Relaxed structures: P63/mmc Co(10-11) on Pm-3m ScPt(111)

5 cells of Co(10-11) on 3 of ScPt(111), with [11-2-3] along [10-1]; the film is strained by +4.0% and −3.8% in the plane and −0.1% along its normal. The learned potential PET-MAD placed the film on the substrate, for up to three pairs of terminations. DFT then relaxed up to 6 Å on each side of the interface, with the rest of the substrate held and the rest of the film rigid, and the same atoms of each slab alone.

The interface (Co70Pt21Sc21), relaxed in r2SCAN+rVV10:
112
Lattice="4.6415 0 0 -2.3208 12.0591 0 0 0 38.4" pbc="T T F"
Sc 0.001 2.678 6.607
Sc 2.322 6.698 6.607
Sc 0.002 10.718 6.607
Pt 2.32 1.336 7.521
Pt -0.001 5.356 7.521
Pt 2.32 9.375 7.521
Sc 2.323 4.017 8.357
Sc 0.003 8.037 8.357
Sc -2.318 12.056 8.357
Pt 0.002 2.677 9.296
Pt 2.323 6.697 9.296
Pt 0.002 10.716 9.296
Sc 2.323 1.338 10.279
Sc 0.002 5.357 10.279
Sc 2.323 9.377 10.279
Pt 0 0 11.161
Pt 2.321 4.019 11.161
Pt 0 8.039 11.161
Sc 0 2.68 12.126
Sc 2.321 6.699 12.126
Sc 0 10.719 12.126
Pt 2.321 1.34 13.073
Pt 0 5.36 13.073
Pt 2.321 9.379 13.073
Sc 4.603 0.005 14.042
Sc 2.328 4.031 14.013
Sc 0.002 8.08 14.02
Pt -0.008 2.682 14.943
Pt 2.392 6.743 14.96
Pt -0.105 10.767 15.025
Sc 0.076 5.422 15.794
Sc 2.289 1.374 15.874
Sc 2.246 9.429 15.873
Pt 2.454 4.114 16.722
Pt -0.089 8.087 16.728
Pt 4.475 0.036 16.81
Sc 0.228 2.808 17.816
Sc 2.356 6.76 17.916
Sc -0.324 10.918 18.032
Pt 0.046 5.466 18.36
Pt 1.79 9.38 18.425
Pt 2.59 1.646 18.483
Co -0.08 1.159 20.18
Co 3.852 3.695 20.201
Co 0.921 7.499 20.288
Co -1.422 8.485 20.271
Co -2.025 10.907 20.28
Co -1.167 6.125 20.42
Co 2.272 0.219 20.535
Co 1.312 5.06 20.507
Co 1.664 2.714 20.574
Co 0.419 9.92 20.574
Co 3.317 1.988 22.119
Co 2.79 4.391 22.219
Co 2.262 6.873 22.203
Co 1.968 9.233 22.183
Co 1.486 11.651 22.198
Co 0.987 1.195 22.396
Co 0.424 3.609 22.398
Co 0.053 5.988 22.429
Co -0.335 8.376 22.372
Co -0.857 10.837 22.412
Co 2.551 0.465 24.043
Co 2.066 2.865 24.021
Co 1.603 5.278 24.072
Co 1.162 7.716 24.098
Co 0.724 10.114 24.052
Co -0.249 2.148 24.325
Co -1.173 6.962 24.313
Co -1.597 9.38 24.325
Co -2.079 11.804 24.341
Co -0.718 4.559 24.363
Co 1.373 1.363 25.94
Co 0.909 3.775 25.94
Co 0.445 6.187 25.94
Co -0.019 8.598 25.94
Co -0.483 11.01 25.94
Co 3.647 0.716 26.254
Co 3.183 3.127 26.254
Co 2.719 5.539 26.254
Co 2.255 7.951 26.254
Co 1.791 10.363 26.254
Co 0.164 2.302 27.823
Co -0.3 4.713 27.823
Co -0.764 7.125 27.823
Co -1.228 9.537 27.823
Co -1.692 11.949 27.823
Co 2.438 1.654 28.136
Co 1.974 4.066 28.136
Co 1.51 6.478 28.136
Co 1.046 8.89 28.136
Co 0.581 11.302 28.136
Co 4.061 0.829 29.705
Co 3.596 3.24 29.705
Co 3.132 5.652 29.705
Co 2.668 8.064 29.705
Co 2.204 10.476 29.705
Co 1.693 0.181 30.018
Co 1.229 2.593 30.018
Co 0.765 5.005 30.018
Co 0.3 7.416 30.018
Co -0.164 9.828 30.018
Co 2.851 1.767 31.587
Co 2.387 4.179 31.587
Co 1.923 6.591 31.587
Co 1.459 9.003 31.587
Co 0.994 11.415 31.587
Co 0.484 1.12 31.901
Co 0.019 3.531 31.901
Co -0.445 5.943 31.901
Co -0.909 8.355 31.901
Co -1.373 10.767 31.901

The strained slab of P63/mmc Co(10-11) alone (Co70), relaxed in r2SCAN+rVV10:
70
Lattice="4.6415 0 0 -2.3208 12.0591 0 0 0 25.6" pbc="T T F"
Co -0.206 1.344 7.016
Co -0.671 3.755 7.016
Co -1.135 6.167 7.016
Co -1.599 8.579 7.016
Co -2.063 10.991 7.016
Co 2.263 0.31 7.206
Co 1.799 2.722 7.206
Co 1.335 5.134 7.206
Co 0.871 7.546 7.206
Co 0.407 9.958 7.206
Co 3.279 2.034 8.906
Co 2.815 4.446 8.906
Co 2.351 6.858 8.906
Co 1.887 9.27 8.906
Co 1.422 11.682 8.906
Co 0.984 1.284 9.094
Co 0.52 3.696 9.094
Co 0.056 6.108 9.094
Co -0.408 8.519 9.094
Co -0.872 10.931 9.094
Co 2.516 0.523 10.758
Co 2.052 2.935 10.758
Co 1.588 5.347 10.758
Co 1.124 7.759 10.758
Co 0.659 10.171 10.758
Co -0.251 2.243 11.041
Co -0.716 4.655 11.041
Co -1.18 7.066 11.041
Co -1.644 9.478 11.041
Co -2.108 11.89 11.041
Co 1.357 1.46 12.643
Co 0.893 3.872 12.643
Co 0.429 6.284 12.643
Co -0.035 8.696 12.643
Co -0.499 11.108 12.643
Co 3.631 0.813 12.957
Co 3.167 3.225 12.957
Co 2.703 5.637 12.957
Co 2.239 8.048 12.957
Co 1.775 10.46 12.957
Co 0.148 2.399 14.525
Co -0.316 4.811 14.525
Co -0.78 7.223 14.525
Co -1.245 9.635 14.525
Co -1.709 12.046 14.525
Co 2.422 1.752 14.839
Co 1.958 4.163 14.839
Co 1.494 6.575 14.839
Co 1.029 8.987 14.839
Co 0.565 11.399 14.839
Co 4.044 0.926 16.408
Co 3.58 3.338 16.408
Co 3.116 5.75 16.408
Co 2.652 8.161 16.408
Co 2.188 10.573 16.408
Co 1.677 0.279 16.721
Co 1.212 2.69 16.721
Co 0.748 5.102 16.721
Co 0.284 7.514 16.721
Co -0.18 9.926 16.721
Co 2.835 1.865 18.29
Co 2.371 4.276 18.29
Co 1.907 6.688 18.29
Co 1.443 9.1 18.29
Co 0.978 11.512 18.29
Co 0.467 1.217 18.604
Co 0.003 3.629 18.604
Co -0.461 6.041 18.604
Co -0.925 8.453 18.604
Co -1.389 10.864 18.604

The interface (Co70Pt21Sc21), relaxed in r2SCAN+rVV10:
112
Lattice="4.6415 0 0 -2.3208 12.0591 0 0 0 38.4" pbc="T T F"
Pt 2.318 1.334 6.711
Pt -0.003 5.353 6.711
Pt 2.318 9.373 6.711
Sc 2.316 4.014 7.167
Sc -0.004 8.034 7.167
Sc 2.316 12.053 7.167
Pt -0.006 2.675 8.363
Pt 2.315 6.695 8.363
Pt -0.006 10.715 8.363
Sc 2.316 1.336 9.2
Sc -0.005 5.356 9.2
Sc 2.316 9.376 9.2
Pt 4.636 -0.001 10.066
Pt 2.315 4.019 10.066
Pt -0.005 8.038 10.066
Sc -0.002 2.678 11.08
Sc 2.318 6.697 11.08
Sc -0.002 10.717 11.08
Pt 2.321 1.34 12.005
Pt 0 5.36 12.005
Pt 2.321 9.379 12.005
Sc 0 0 12.953
Sc 2.321 4.02 12.953
Sc 0 8.039 12.953
Pt 2.312 6.761 13.905
Pt -0.027 2.703 13.95
Pt -0.051 10.72 13.962
Sc -0.012 5.365 14.816
Sc 2.319 1.38 14.969
Sc 2.246 9.435 14.966
Pt 0.009 0.05 15.579
Pt -0.053 8.033 15.609
Pt 2.28 4.061 15.703
Sc 2.379 6.819 16.702
Sc -0.01 2.755 16.794
Sc -0.196 10.782 16.787
Pt 0.096 5.469 17.565
Pt 2.048 1.496 18.141
Pt 2.474 9.455 18.149
Sc 4.299 0.091 18.285
Sc 0.161 8.109 18.317
Sc 2.386 4.245 18.435
Co 0.032 4.024 20.072
Co -1.192 11.304 20.142
Co -0.466 6.366 20.218
Co 0.564 1.689 20.283
Co 1.228 10.213 20.342
Co 1.662 7.807 20.407
Co -0.885 8.955 20.403
Co 3.014 0.587 20.484
Co 2.563 2.907 20.494
Co 1.912 5.469 20.572
Co 3.556 4.703 22.112
Co 2.209 11.958 22.125
Co 4.031 2.302 22.218
Co 3.079 7.139 22.205
Co 2.539 9.604 22.235
Co 1.241 3.846 22.295
Co -0.082 11.024 22.311
Co 1.736 1.426 22.41
Co 0.72 6.28 22.43
Co 0.37 8.626 22.367
Co 2.761 3.151 24.029
Co 2.338 5.546 24.034
Co 3.298 0.735 24.056
Co 1.857 7.955 24.093
Co 1.384 10.41 24.076
Co 0.482 2.382 24.326
Co 0.007 4.782 24.296
Co -0.479 7.197 24.349
Co -0.912 9.596 24.3
Co -1.352 12.021 24.29
Co 2.08 1.607 25.933
Co 1.615 4.018 25.933
Co 1.151 6.43 25.933
Co 0.687 8.842 25.933
Co 0.223 11.254 25.933
Co 4.354 0.959 26.247
Co 3.889 3.371 26.247
Co 3.425 5.783 26.247
Co 2.961 8.194 26.247
Co 2.497 10.606 26.247
Co 1.334 0.133 27.815
Co 0.87 2.545 27.815
Co 0.406 4.957 27.815
Co -0.058 7.369 27.815
Co -0.522 9.781 27.815
Co 3.144 1.898 28.129
Co 2.68 4.309 28.129
Co 2.216 6.721 28.129
Co 1.752 9.133 28.129
Co 1.288 11.545 28.129
Co 0.125 1.072 29.697
Co -0.339 3.484 29.697
Co -0.803 5.896 29.697
Co -1.267 8.307 29.697
Co -1.732 10.719 29.697
Co 2.399 0.424 30.011
Co 1.935 2.836 30.011
Co 1.471 5.248 30.011
Co 1.007 7.66 30.011
Co 0.543 10.072 30.011
Co 3.557 2.011 31.58
Co 3.093 4.423 31.58
Co 2.629 6.834 31.58
Co 2.165 9.246 31.58
Co 1.701 11.658 31.58
Co 1.19 1.363 31.893
Co 0.726 3.775 31.893
Co 0.261 6.187 31.893
Co -0.203 8.599 31.893
Co -0.667 11.01 31.893
